Relaxed structures from a DFT study of an adatom of Si on free-standing monolayer 2H-MoSe2

They can include metastable forms and reference structures, such as a clean host or a free molecule. Learned potentials proposed many of the starting structures, and made any amorphous part.

A slab (Mo36Se72Si, charge +1, net moment 1 μB), relaxed in HSE06:
109
Lattice="19.6876 0 0 -9.8438 17.05 0 0 0 19" pbc="T T F"
Se 3.281 1.89 7.034
Se 6.562 1.894 7.017
Se 9.842 1.893 7.014
Se 13.124 1.891 7.025
Se 16.403 1.88 7.045
Se -1.64 4.722 7.032
Se 1.641 4.733 7.024
Se 4.921 4.735 7.019
Se 8.202 4.735 7.014
Se 11.482 4.735 7.014
Se 14.765 4.734 7.02
Se -3.283 7.577 7.021
Se 0.001 7.576 7.022
Se 3.284 7.58 7.024
Se 6.563 7.579 7.027
Se 9.84 7.579 7.025
Se 13.123 7.578 7.019
Se -4.934 10.427 7.032
Se -1.642 10.421 7.022
Se 1.649 10.424 7.03
Se 4.934 10.427 7.047
Se 11.47 10.423 7.045
Se -3.284 13.263 7.024
Se 0.004 13.262 7.024
Se 3.295 13.268 7.047
Se -4.926 16.105 7.034
Se -1.642 16.103 7.019
Se 1.642 16.102 7.027
Se 0.003 1.878 7.054
Se 8.2 10.424 7.052
Se -6.575 13.272 7.054
Se 6.593 13.279 7.111
Se 9.823 13.276 7.13
Se -8.204 16.102 7.056
Se 4.925 16.098 7.052
Se 8.206 16.077 7.13
Mo 0.039 -0.001 8.731
Mo 3.287 0.003 8.699
Mo 6.566 0.004 8.673
Mo 9.841 0.002 8.67
Mo 13.115 0.003 8.688
Mo 16.371 0.009 8.719
Mo 1.649 2.848 8.686
Mo 4.927 2.843 8.673
Mo 8.203 2.841 8.666
Mo 11.48 2.842 8.668
Mo 14.758 2.847 8.68
Mo 18.044 2.833 8.696
Mo 0.001 5.681 8.675
Mo 3.283 5.684 8.672
Mo 6.563 5.68 8.67
Mo 9.842 5.679 8.668
Mo 13.122 5.682 8.668
Mo 16.403 5.682 8.673
Mo -1.642 8.524 8.671
Mo 1.641 8.524 8.674
Mo 4.922 8.521 8.682
Mo 8.201 8.515 8.688
Mo 11.485 8.516 8.68
Mo 14.763 8.523 8.673
Mo 9.834 11.332 8.719
Mo -3.282 11.369 8.675
Mo 0 11.367 8.674
Mo 3.283 11.368 8.692
Mo 6.564 11.355 8.721
Mo 13.116 11.369 8.696
Mo -8.184 14.242 8.731
Mo -4.912 14.212 8.686
Mo -1.64 14.21 8.672
Mo 1.637 14.211 8.682
Mo 4.912 14.215 8.721
Mo 8.199 14.206 8.815
Se 3.297 1.91 10.337
Se 6.569 1.898 10.322
Se 9.84 1.897 10.319
Se 13.11 1.906 10.329
Se 16.383 1.927 10.35
Se -1.643 4.743 10.329
Se 1.646 4.748 10.329
Se 4.925 4.737 10.322
Se 8.203 4.731 10.319
Se 11.481 4.734 10.319
Se 14.758 4.745 10.325
Se -3.282 7.577 10.322
Se -0.002 7.578 10.323
Se 3.277 7.573 10.327
Se 6.558 7.56 10.331
Se 9.847 7.559 10.329
Se 13.129 7.567 10.324
Se -4.917 10.414 10.329
Se -1.641 10.417 10.323
Se 1.633 10.415 10.33
Se 11.501 10.382 10.35
Se -3.268 13.26 10.329
Se -0.006 13.26 10.327
Se -4.901 16.109 10.337
Se -1.639 16.105 10.322
Se 1.623 16.107 10.33
Se 0.019 1.927 10.351
Se 4.905 10.397 10.35
Se 8.195 10.376 10.367
Se 6.494 13.222 10.407
Se 9.936 13.21 10.413
Se -6.525 13.261 10.351
Se 3.254 13.257 10.35
Se -8.166 16.124 10.39
Se 4.88 16.117 10.367
Se 8.205 16.208 10.413
Si 8.569 14.418 11.986

A slab (Mo36Se72Si), relaxed in HSE06:
109
Lattice="19.6876 0 0 -9.8438 17.05 0 0 0 19" pbc="T T F"
Se 6.564 1.895 6.948
Se -8.193 16.109 6.925
Se -0.005 1.89 6.965
Se 3.279 1.895 6.95
Se 9.845 1.894 6.955
Se 13.125 1.892 6.966
Se 16.398 1.881 6.976
Se -1.647 4.724 6.97
Se 1.635 4.737 6.953
Se 4.92 4.738 6.951
Se 8.203 4.737 6.955
Se 11.483 4.735 6.962
Se 14.763 4.732 6.967
Se -3.289 7.573 6.965
Se -0.007 7.573 6.959
Se 3.279 7.578 6.955
Se 6.563 7.58 6.958
Se 9.841 7.579 6.966
Se 13.12 7.577 6.967
Se -4.936 10.42 6.97
Se -1.648 10.415 6.959
Se 1.637 10.417 6.955
Se 4.923 10.419 6.96
Se 8.206 10.424 6.973
Se 11.469 10.419 6.976
Se -6.568 13.259 6.965
Se -3.283 13.256 6.953
Se -0.001 13.258 6.955
Se 3.282 13.262 6.96
Se 6.566 13.263 6.962
Se 9.838 13.265 7.006
Se -4.922 16.101 6.95
Se -1.64 16.1 6.951
Se 1.643 16.102 6.958
Se 4.928 16.103 6.973
Se 8.204 16.095 7.006
Mo 6.563 0.001 8.598
Mo 16.385 0 8.636
Mo 1.643 2.846 8.603
Mo 4.924 2.841 8.598
Mo 8.201 2.84 8.602
Mo 11.48 2.84 8.611
Mo 14.76 2.841 8.621
Mo 18.036 2.829 8.622
Mo -0.002 5.68 8.61
Mo 3.278 5.683 8.603
Mo 6.56 5.682 8.604
Mo 9.84 5.68 8.611
Mo 13.12 5.68 8.615
Mo 16.402 5.68 8.617
Mo -1.646 8.522 8.611
Mo 1.636 8.523 8.605
Mo 4.92 8.522 8.607
Mo 8.197 8.523 8.618
Mo 11.481 8.521 8.621
Mo 14.761 8.523 8.617
Mo 9.833 11.348 8.636
Mo -3.285 11.367 8.61
Mo -0.004 11.364 8.605
Mo 3.276 11.364 8.607
Mo 6.556 11.37 8.617
Mo 13.109 11.364 8.622
Mo -4.917 14.208 8.603
Mo -1.643 14.206 8.603
Mo 1.637 14.207 8.607
Mo 4.921 14.2 8.617
Mo 8.167 14.187 8.65
Mo -8.191 14.268 8.606
Mo -9.786 17.03 8.606
Mo -6.568 17.046 8.6
Mo -0.002 17.048 8.604
Mo 3.276 17.046 8.618
Se 3.286 1.895 10.25
Se 6.56 1.893 10.25
Se -4.919 16.106 10.25
Se 0.018 1.888 10.253
Se 9.836 1.891 10.256
Se 13.115 1.893 10.267
Se 16.392 1.903 10.28
Se -1.64 4.732 10.264
Se 1.643 4.736 10.257
Se 4.919 4.732 10.251
Se 8.197 4.731 10.256
Se 11.478 4.732 10.263
Se 14.76 4.738 10.268
Se -3.283 7.577 10.265
Se -0.002 7.576 10.258
Se 3.277 7.575 10.254
Se 6.554 7.57 10.26
Se 9.838 7.569 10.267
Se 13.124 7.572 10.268
Se -4.926 10.422 10.264
Se -1.643 10.419 10.258
Se 1.635 10.416 10.256
Se 4.911 10.414 10.262
Se 8.186 10.407 10.277
Se 11.485 10.403 10.28
Se 6.536 13.245 10.288
Se -6.559 13.279 10.253
Se -3.281 13.263 10.257
Se -0.004 13.259 10.254
Se 3.271 13.254 10.262
Se 9.871 13.282 10.319
Se -8.197 16.106 10.298
Se -1.645 16.102 10.251
Se 1.63 16.098 10.26
Se 4.903 16.094 10.277
Se 8.235 16.115 10.319
Si 8.968 14.649 12.075

A slab (Mo36Se72Si, charge -1, net moment 1 μB), relaxed in HSE06:
109
Lattice="19.6876 0 0 -9.8438 17.05 0 0 0 19" pbc="T T F"
Se 3.279 1.88 6.92
Se 6.559 1.888 6.919
Se 9.837 1.89 6.92
Se 13.117 1.893 6.919
Se 16.387 1.909 6.891
Se -1.645 4.734 6.937
Se 1.636 4.743 6.921
Se 4.912 4.734 6.927
Se 8.195 4.736 6.923
Se 11.477 4.738 6.92
Se 14.761 4.74 6.923
Se -3.281 7.579 6.931
Se -0.004 7.574 6.939
Se 3.276 7.58 6.934
Se 6.556 7.58 6.929
Se 9.837 7.581 6.927
Se 13.122 7.581 6.927
Se -4.922 10.419 6.931
Se -1.64 10.417 6.934
Se 1.64 10.418 6.936
Se 4.919 10.422 6.937
Se 8.198 10.424 6.937
Se 11.48 10.422 6.932
Se -6.564 13.258 6.934
Se -3.279 13.255 6.928
Se 0.001 13.256 6.931
Se 3.287 13.262 6.938
Se 6.571 13.264 6.942
Se 9.836 13.265 6.935
Se -8.189 16.091 6.905
Se -4.918 16.093 6.924
Se -1.642 16.095 6.925
Se 1.635 16.096 6.923
Se 4.913 16.1 6.922
Se -0.015 1.896 6.951
Se 8.198 16.113 6.958
Mo 16.37 0.065 8.56
Mo 4.923 2.833 8.569
Mo 8.198 2.838 8.569
Mo 11.475 2.842 8.567
Mo 14.761 2.839 8.566
Mo 17.976 2.821 8.575
Mo 1.66 2.86 8.555
Mo -0.001 5.681 8.589
Mo 3.273 5.685 8.579
Mo 6.556 5.682 8.574
Mo 9.838 5.682 8.571
Mo 13.116 5.684 8.571
Mo 16.398 5.687 8.578
Mo -1.644 8.526 8.585
Mo 1.637 8.526 8.586
Mo 4.919 8.525 8.583
Mo 8.198 8.524 8.58
Mo 11.48 8.525 8.577
Mo 14.763 8.525 8.579
Mo -3.281 11.365 8.582
Mo -0.001 11.365 8.585
Mo 3.279 11.366 8.587
Mo 6.557 11.367 8.589
Mo 9.844 11.368 8.586
Mo 13.124 11.362 8.581
Mo -4.914 14.203 8.578
Mo -1.64 14.203 8.579
Mo 1.638 14.208 8.58
Mo 4.93 14.209 8.586
Mo 8.21 14.189 8.596
Mo 11.481 14.208 8.58
Mo -9.791 17.025 8.577
Mo -6.559 17.027 8.574
Mo -3.28 17.045 8.573
Mo -0.003 17.046 8.572
Mo 3.269 17.048 8.57
Se 3.279 1.89 10.218
Se 6.559 1.891 10.221
Se 9.839 1.894 10.219
Se 13.116 1.896 10.217
Se -1.656 4.724 10.222
Se 1.638 4.729 10.236
Se 4.916 4.727 10.22
Se 8.197 4.732 10.22
Se 11.478 4.733 10.219
Se 14.755 4.733 10.221
Se -3.287 7.575 10.231
Se -0.005 7.575 10.236
Se 3.278 7.574 10.232
Se 6.559 7.572 10.229
Se 9.84 7.573 10.225
Se 13.12 7.574 10.224
Se -4.923 10.417 10.23
Se -1.643 10.419 10.234
Se 1.638 10.419 10.237
Se 4.917 10.416 10.236
Se 8.201 10.416 10.233
Se 11.485 10.416 10.23
Se -6.561 13.26 10.227
Se -3.279 13.258 10.231
Se -0.001 13.261 10.231
Se 3.282 13.266 10.232
Se 6.561 13.257 10.243
Se 9.851 13.256 10.245
Se -8.191 16.095 10.245
Se -4.917 16.097 10.228
Se -1.641 16.101 10.224
Se 1.636 16.105 10.226
Se 4.918 16.122 10.219
Se 16.391 1.892 10.263
Se 8.198 16.155 10.259
Se -0.072 1.85 10.351
Si 18.799 0.453 12.109

A slab (Mo36Se72Si, charge -1, net moment 3 μB), relaxed in HSE06:
109
Lattice="19.6876 0 0 -9.8438 17.05 0 0 0 19" pbc="T T F"
Se 0.003 1.903 6.696
Se 3.282 1.893 6.701
Se 6.564 1.894 6.698
Se 9.843 1.894 6.698
Se 13.124 1.892 6.701
Se 16.405 1.902 6.695
Se -1.641 4.735 6.703
Se 1.642 4.739 6.7
Se 4.922 4.738 6.697
Se 8.203 4.736 6.697
Se 11.485 4.737 6.697
Se 14.765 4.739 6.7
Se -3.28 7.579 6.701
Se -0.001 7.579 6.701
Se 3.28 7.578 6.699
Se 6.563 7.578 6.697
Se 9.844 7.578 6.697
Se 13.126 7.578 6.699
Se -4.921 10.421 6.7
Se -1.641 10.42 6.701
Se 1.64 10.42 6.7
Se 4.918 10.419 6.699
Se 8.202 10.419 6.7
Se 11.488 10.418 6.699
Se -6.564 13.261 6.704
Se -3.281 13.261 6.701
Se 0 13.261 6.701
Se 3.283 13.261 6.704
Se 6.558 13.255 6.694
Se 9.848 13.255 6.694
Se -8.193 16.101 6.695
Se -4.919 16.102 6.699
Se -1.641 16.1 6.699
Se 1.638 16.101 6.698
Se 4.913 16.101 6.695
Se 8.203 16.103 6.728
Mo 0.035 0.018 8.345
Mo 6.565 -0.001 8.346
Mo 9.842 -0.001 8.346
Mo 16.372 0.017 8.345
Mo -1.641 2.839 8.35
Mo 1.642 2.845 8.347
Mo 4.924 2.844 8.345
Mo 8.204 2.842 8.345
Mo 11.483 2.843 8.345
Mo 14.766 2.845 8.347
Mo -3.281 5.686 8.348
Mo 0 5.685 8.348
Mo 3.283 5.685 8.346
Mo 6.563 5.684 8.345
Mo 9.844 5.684 8.345
Mo 13.124 5.685 8.346
Mo -4.922 8.527 8.348
Mo -1.641 8.526 8.349
Mo 1.64 8.527 8.348
Mo 4.922 8.525 8.346
Mo 8.203 8.523 8.345
Mo 11.484 8.524 8.346
Mo -6.561 11.365 8.348
Mo -3.281 11.367 8.349
Mo 0 11.367 8.349
Mo 3.28 11.365 8.348
Mo 6.558 11.365 8.346
Mo 9.848 11.365 8.346
Mo -4.92 14.209 8.348
Mo -1.64 14.208 8.348
Mo 1.639 14.209 8.348
Mo 4.928 14.211 8.35
Mo 8.203 14.171 8.344
Mo 11.479 14.21 8.35
Mo -6.557 17.047 8.347
Mo 3.276 17.045 8.347
Se 0.006 1.902 10.001
Se 3.285 1.895 9.993
Se 6.565 1.895 9.993
Se 9.843 1.896 9.993
Se 13.122 1.894 9.992
Se 16.402 1.901 10.001
Se -1.641 4.735 9.995
Se 1.644 4.739 9.995
Se 4.923 4.738 9.993
Se 8.203 4.736 9.992
Se 11.484 4.737 9.993
Se 14.763 4.74 9.995
Se -3.281 7.579 9.996
Se 0 7.579 9.996
Se 3.282 7.578 9.994
Se 6.564 7.577 9.993
Se 9.843 7.577 9.993
Se 13.124 7.578 9.994
Se -4.922 10.42 9.997
Se -1.641 10.419 9.996
Se 1.641 10.42 9.997
Se 4.92 10.417 9.995
Se 8.202 10.416 9.992
Se 11.486 10.417 9.995
Se -6.564 13.261 9.994
Se -3.28 13.261 9.996
Se -0.001 13.262 9.997
Se 3.283 13.261 9.994
Se 6.562 13.253 10.002
Se 9.845 13.254 10.002
Se -8.192 16.104 10.002
Se -4.918 16.104 9.996
Se -1.641 16.102 9.995
Se 1.637 16.103 9.996
Se 4.912 16.104 10.002
Se 8.203 16.102 9.965
Si 8.195 16.094 12.306

A slab (Mo36Se72Si, charge -2), relaxed in HSE06:
109
Lattice="19.6876 0 0 -9.8438 17.05 0 0 0 19" pbc="T T F"
Se -0.015 1.911 6.821
Se 3.284 1.898 6.846
Se 16.41 1.923 6.838
Se 6.567 1.893 6.86
Se 9.846 1.894 6.867
Se 13.129 1.894 6.865
Se -1.635 4.715 6.894
Se 1.648 4.736 6.859
Se 4.925 4.744 6.866
Se 8.207 4.742 6.871
Se 11.489 4.743 6.873
Se 14.771 4.741 6.874
Se -3.271 7.574 6.886
Se 0.002 7.571 6.883
Se 3.283 7.585 6.879
Se 6.565 7.589 6.881
Se 9.847 7.588 6.883
Se 13.132 7.586 6.884
Se -4.916 10.422 6.887
Se -1.635 10.416 6.887
Se 1.644 10.419 6.886
Se 4.926 10.427 6.892
Se 8.206 10.433 6.897
Se 11.487 10.431 6.891
Se -6.564 13.271 6.889
Se -3.274 13.256 6.878
Se 0.005 13.256 6.879
Se 3.29 13.261 6.888
Se 6.574 13.267 6.891
Se 9.842 13.273 6.89
Se -8.196 16.112 6.864
Se -4.918 16.1 6.867
Se -1.637 16.097 6.87
Se 1.641 16.097 6.869
Se 4.919 16.098 6.861
Se 8.222 16.127 6.923
Mo 3.29 0.012 8.507
Mo 6.568 0.001 8.514
Mo 9.846 -0.001 8.517
Mo 0.053 0.097 8.531
Mo 16.367 0.074 8.492
Mo 1.625 2.822 8.459
Mo 4.928 2.843 8.503
Mo 8.204 2.842 8.514
Mo 11.485 2.843 8.514
Mo 14.771 2.841 8.513
Mo 18.039 2.772 8.524
Mo 0.018 5.675 8.526
Mo 3.286 5.685 8.516
Mo 6.566 5.688 8.52
Mo 9.847 5.686 8.523
Mo 13.128 5.686 8.525
Mo 16.404 5.68 8.531
Mo -4.913 8.527 8.535
Mo -1.632 8.524 8.536
Mo 1.641 8.524 8.533
Mo 4.923 8.527 8.534
Mo 8.205 8.529 8.535
Mo 11.489 8.53 8.534
Mo -6.554 11.372 8.536
Mo -3.274 11.368 8.534
Mo 0.004 11.367 8.534
Mo 3.281 11.368 8.537
Mo 6.56 11.377 8.546
Mo 9.85 11.379 8.544
Mo -4.907 14.212 8.526
Mo -1.635 14.207 8.526
Mo 1.64 14.209 8.527
Mo 4.933 14.211 8.534
Mo 11.475 14.216 8.533
Mo 3.279 17.047 8.513
Mo 8.207 14.177 8.553
Se 3.262 1.906 10.156
Se 6.556 1.896 10.162
Se 9.845 1.896 10.163
Se 13.128 1.893 10.164
Se 16.41 1.877 10.214
Se -1.627 4.698 10.156
Se 1.64 4.687 10.158
Se 4.921 4.729 10.159
Se 8.204 4.734 10.168
Se 11.488 4.733 10.169
Se 14.769 4.725 10.175
Se -3.272 7.569 10.183
Se 0.007 7.561 10.181
Se 3.279 7.566 10.179
Se 6.564 7.574 10.18
Se 9.847 7.576 10.179
Se 13.131 7.576 10.179
Se -4.914 10.422 10.184
Se -1.634 10.419 10.185
Se 1.642 10.416 10.185
Se 4.919 10.418 10.188
Se 8.207 10.423 10.188
Se 11.494 10.425 10.186
Se -6.558 13.278 10.176
Se -3.273 13.266 10.181
Se 0.003 13.264 10.179
Se 3.284 13.271 10.179
Se 6.557 13.267 10.204
Se 9.856 13.27 10.204
Se -8.196 16.131 10.173
Se -4.923 16.117 10.165
Se -1.639 16.108 10.167
Se 1.644 16.108 10.169
Se 4.933 16.129 10.163
Se 8.219 16.179 10.195
Se -0.128 1.747 10.455
Si 18.498 0.304 12.179

A slab (Mo36Se72Si, charge -2), relaxed in HSE06:
109
Lattice="19.6876 0 0 -9.8438 17.05 0 0 0 19" pbc="T T F"
Se 6.566 1.885 7.202
Se 9.862 1.894 7.223
Se 4.915 4.744 7.202
Se 8.214 4.742 7.22
Se 1.637 4.781 7.192
Se -0.013 7.575 7.243
Se 3.278 7.59 7.22
Se 6.571 7.594 7.223
Se -1.647 10.415 7.241
Se 1.639 10.425 7.228
Se 4.927 10.433 7.236
Se -3.29 13.251 7.242
Se 0.004 13.257 7.227
Se -4.885 16.077 7.192
Se -1.631 16.093 7.22
Se 1.655 16.1 7.236
Se -0.021 1.89 7.333
Se 3.235 1.868 7.266
Se 13.155 1.893 7.28
Se -1.646 4.695 7.314
Se 11.502 4.737 7.25
Se 14.785 4.709 7.297
Se -3.284 7.562 7.269
Se 9.854 7.592 7.251
Se 13.127 7.579 7.272
Se -4.936 10.424 7.269
Se 8.217 10.446 7.281
Se 11.471 10.45 7.298
Se -6.6 13.276 7.314
Se 3.303 13.273 7.264
Se 6.594 13.293 7.335
Se -8.216 16.086 7.333
Se 4.965 16.114 7.334
Se 16.419 1.845 7.369
Se 9.807 13.297 7.37
Se 8.258 16.134 7.544
Mo 4.938 2.851 8.842
Mo 8.206 2.836 8.858
Mo 11.481 2.841 8.897
Mo 1.599 2.978 8.878
Mo -3.28 5.689 8.939
Mo 0.037 5.698 8.904
Mo 3.276 5.695 8.865
Mo 6.559 5.689 8.858
Mo 9.847 5.685 8.885
Mo 13.128 5.678 8.918
Mo -4.917 8.527 8.917
Mo -1.639 8.533 8.9
Mo 1.636 8.533 8.876
Mo 4.92 8.527 8.872
Mo 8.201 8.522 8.898
Mo 11.482 8.53 8.919
Mo 6.542 11.344 8.92
Mo -6.556 11.364 8.939
Mo -3.273 11.364 8.9
Mo 0 11.366 8.881
Mo 3.274 11.358 8.889
Mo -4.891 14.232 8.903
Mo -1.636 14.2 8.876
Mo 1.629 14.206 8.889
Mo -6.465 16.947 8.878
Mo -3.273 17.039 8.865
Mo 0.001 17.047 8.871
Mo 3.251 17.043 8.92
Mo 0.135 0.076 9.034
Mo 14.763 2.833 8.971
Mo 18.033 2.818 9.013
Mo 9.835 11.368 8.971
Mo 4.906 14.199 8.962
Mo 11.46 14.207 9.012
Mo 8.168 14.172 9.087
Mo 6.513 17.039 9.086
Se 3.288 1.899 10.454
Se 6.558 1.898 10.501
Se 9.824 1.89 10.523
Se 4.924 4.73 10.501
Se 8.191 4.729 10.51
Se 11.469 4.733 10.548
Se 0.012 7.591 10.543
Se 3.282 7.579 10.519
Se 6.55 7.563 10.524
Se 9.834 7.566 10.548
Se -1.629 10.426 10.545
Se 1.631 10.414 10.533
Se 4.893 10.389 10.548
Se -3.263 13.264 10.543
Se -0.009 13.256 10.533
Se -1.639 16.103 10.518
Se 1.6 16.093 10.547
Se 13.083 1.888 10.58
Se -1.623 4.783 10.592
Se 1.668 4.8 10.584
Se 14.76 4.751 10.59
Se -3.27 7.594 10.568
Se 13.126 7.578 10.562
Se -4.902 10.42 10.568
Se 8.177 10.387 10.581
Se 11.495 10.407 10.59
Se 3.238 13.236 10.559
Se 6.48 13.162 10.634
Se -6.512 13.252 10.592
Se -4.852 16.094 10.583
Se 4.795 16.081 10.634
Se 16.381 1.92 10.683
Se 0.033 2.011 10.71
Se 9.854 13.227 10.683
Se -8.082 16.072 10.709
Se 7.679 15.802 11.089
Si 9.562 16.885 11.808

A slab (Mo36Se72Si, charge +2), relaxed in rev-vdW-DF2:
109
Lattice="19.8217 0 0 -9.9108 17.1661 0 0 0 19" pbc="T T F"
Se 3.302 1.906 7.143
Se 6.603 1.911 7.107
Se 9.911 1.91 7.089
Se 13.218 1.911 7.107
Se 16.52 1.906 7.143
Se -1.656 4.742 7.138
Se 1.656 4.742 7.138
Se 4.957 4.763 7.107
Se 8.26 4.769 7.085
Se 11.562 4.769 7.085
Se 14.865 4.763 7.107
Se -3.305 7.623 7.098
Se 0 7.608 7.111
Se 3.305 7.623 7.098
Se 6.609 7.628 7.089
Se 9.911 7.628 7.085
Se 13.212 7.628 7.089
Se -4.962 10.492 7.098
Se -1.655 10.488 7.097
Se 1.655 10.488 7.097
Se 4.962 10.492 7.098
Se 8.265 10.492 7.107
Se 11.557 10.492 7.107
Se -6.633 13.361 7.138
Se -3.322 13.362 7.111
Se 0 13.355 7.097
Se 3.322 13.362 7.111
Se 6.632 13.361 7.138
Se 9.911 13.353 7.143
Se -4.976 16.23 7.138
Se -1.657 16.217 7.098
Se 1.657 16.217 7.098
Se 4.976 16.23 7.138
Se 0 1.871 7.237
Se -8.291 16.231 7.236
Se 8.291 16.231 7.236
Mo 3.323 0.04 8.847
Mo 6.617 0.009 8.787
Mo 9.911 0.005 8.768
Mo 13.204 0.009 8.786
Mo 16.499 0.04 8.847
Mo 1.696 2.858 8.847
Mo 4.969 2.869 8.801
Mo 8.264 2.867 8.767
Mo 11.557 2.867 8.767
Mo 14.853 2.869 8.801
Mo 18.126 2.857 8.847
Mo 0 5.707 8.803
Mo 3.316 5.726 8.787
Mo 6.615 5.724 8.767
Mo 9.911 5.722 8.76
Mo 13.206 5.723 8.767
Mo 16.505 5.726 8.786
Mo -1.655 8.579 8.773
Mo 1.655 8.579 8.773
Mo 4.96 8.58 8.768
Mo 8.262 8.575 8.767
Mo 11.56 8.575 8.767
Mo 14.862 8.58 8.768
Mo -3.309 11.443 8.773
Mo 0 11.444 8.767
Mo 3.309 11.443 8.773
Mo 6.61 11.431 8.787
Mo 9.911 11.429 8.801
Mo 13.212 11.431 8.787
Mo -4.969 14.313 8.803
Mo -1.654 14.31 8.773
Mo 1.654 14.31 8.773
Mo 4.969 14.313 8.803
Mo 8.284 14.269 8.847
Mo 11.537 14.269 8.847
Mo 0 0 8.955
Se 9.911 1.913 10.442
Se 8.268 4.773 10.44
Se 11.554 4.773 10.44
Se 6.612 7.627 10.442
Se 9.911 7.619 10.44
Se 13.21 7.627 10.442
Se -1.651 10.491 10.443
Se 1.651 10.491 10.443
Se 0 13.35 10.443
Se 3.365 1.943 10.525
Se 6.638 1.918 10.46
Se 13.183 1.918 10.459
Se 16.457 1.943 10.525
Se -1.68 4.808 10.482
Se 1.68 4.808 10.482
Se 4.98 4.79 10.459
Se 14.841 4.79 10.459
Se -3.312 7.641 10.45
Se 0 7.638 10.453
Se 3.312 7.642 10.45
Se -4.949 10.477 10.45
Se 4.949 10.477 10.45
Se 8.253 10.458 10.46
Se 11.569 10.458 10.46
Se -6.587 13.307 10.482
Se -3.296 13.347 10.453
Se 3.296 13.347 10.453
Se 6.587 13.307 10.482
Se 9.911 13.281 10.525
Se -4.907 16.217 10.482
Se -1.637 16.214 10.45
Se 1.637 16.214 10.45
Se 4.907 16.217 10.482
Se 0 2.051 10.566
Se -8.134 16.14 10.565
Se 8.135 16.141 10.565
Si 0 0 11.915

A slab (Mo36Se72Si, charge +1, net moment 1 μB), relaxed in rev-vdW-DF2:
109
Lattice="19.8217 0 0 -9.9108 17.1661 0 0 0 19" pbc="T T F"
Se 6.606 1.906 7.031
Se 9.909 1.906 7.027
Se 13.213 1.904 7.037
Se -1.649 4.753 7.047
Se 1.654 4.764 7.04
Se 4.955 4.767 7.034
Se 8.257 4.767 7.027
Se 11.56 4.767 7.024
Se 14.867 4.767 7.031
Se -3.304 7.629 7.034
Se 0.003 7.629 7.038
Se 3.308 7.633 7.041
Se 6.607 7.632 7.042
Se 9.907 7.63 7.037
Se 13.213 7.63 7.03
Se -4.967 10.5 7.047
Se -1.651 10.494 7.038
Se 1.664 10.497 7.049
Se -3.306 13.355 7.04
Se 0.006 13.354 7.041
Se -1.653 16.213 7.034
Se 1.654 16.211 7.042
Se 0.005 1.887 7.072
Se 3.303 1.9 7.052
Se 16.515 1.896 7.055
Se 4.971 10.5 7.068
Se 8.254 10.497 7.068
Se 11.551 10.493 7.055
Se -6.621 13.365 7.071
Se 3.32 13.36 7.067
Se 6.64 13.37 7.142
Se -8.26 16.212 7.072
Se -4.962 16.216 7.051
Se 4.959 16.205 7.068
Se 9.89 13.369 7.153
Se 8.264 16.185 7.153
Mo 3.308 0.003 8.742
Mo 6.611 0.005 8.711
Mo 9.908 0.003 8.706
Mo 13.204 0.006 8.724
Mo 1.662 2.867 8.726
Mo 4.961 2.862 8.711
Mo 8.259 2.861 8.701
Mo 11.558 2.863 8.702
Mo 14.857 2.868 8.713
Mo 18.166 2.851 8.733
Mo 0.003 5.721 8.713
Mo 3.307 5.722 8.71
Mo 6.609 5.718 8.706
Mo 9.91 5.717 8.702
Mo 13.211 5.72 8.7
Mo 16.515 5.721 8.708
Mo -1.652 8.583 8.708
Mo 1.654 8.583 8.714
Mo 4.958 8.578 8.723
Mo 8.259 8.571 8.725
Mo 11.564 8.572 8.713
Mo 14.864 8.581 8.708
Mo -3.303 11.447 8.713
Mo 0.001 11.446 8.714
Mo 3.309 11.448 8.735
Mo 13.204 11.445 8.733
Mo -4.945 14.311 8.726
Mo -1.65 14.308 8.71
Mo 1.649 14.31 8.723
Mo 16.481 0.017 8.753
Mo 6.611 11.429 8.767
Mo 9.906 11.403 8.753
Mo -8.24 14.347 8.774
Mo 4.944 14.315 8.766
Mo -9.866 17.16 8.775
Mo 8.259 14.305 8.868
Se 0.02 1.941 10.413
Se 3.321 1.924 10.4
Se 6.615 1.912 10.382
Se 9.907 1.912 10.377
Se 13.198 1.923 10.386
Se 16.491 1.945 10.41
Se -1.654 4.776 10.388
Se 1.658 4.78 10.39
Se 4.96 4.769 10.383
Se 8.261 4.763 10.377
Se 11.56 4.767 10.375
Se 14.858 4.778 10.381
Se -3.304 7.629 10.38
Se -0.002 7.631 10.384
Se 3.301 7.623 10.389
Se 6.606 7.61 10.391
Se 9.917 7.607 10.386
Se 13.219 7.617 10.381
Se 8.258 10.443 10.43
Se 11.582 10.448 10.409
Se -4.95 10.485 10.388
Se -1.652 10.488 10.384
Se 1.645 10.486 10.393
Se 4.938 10.464 10.418
Se 3.272 13.35 10.419
Se -6.567 13.352 10.413
Se -3.29 13.351 10.39
Se -0.007 13.352 10.389
Se -4.932 16.219 10.4
Se -1.649 16.216 10.383
Se 1.634 16.221 10.391
Se 4.914 16.235 10.429
Se 6.531 13.308 10.485
Se 10.019 13.283 10.48
Se -8.22 16.235 10.463
Se 8.254 16.339 10.482
Si 8.509 14.444 11.976
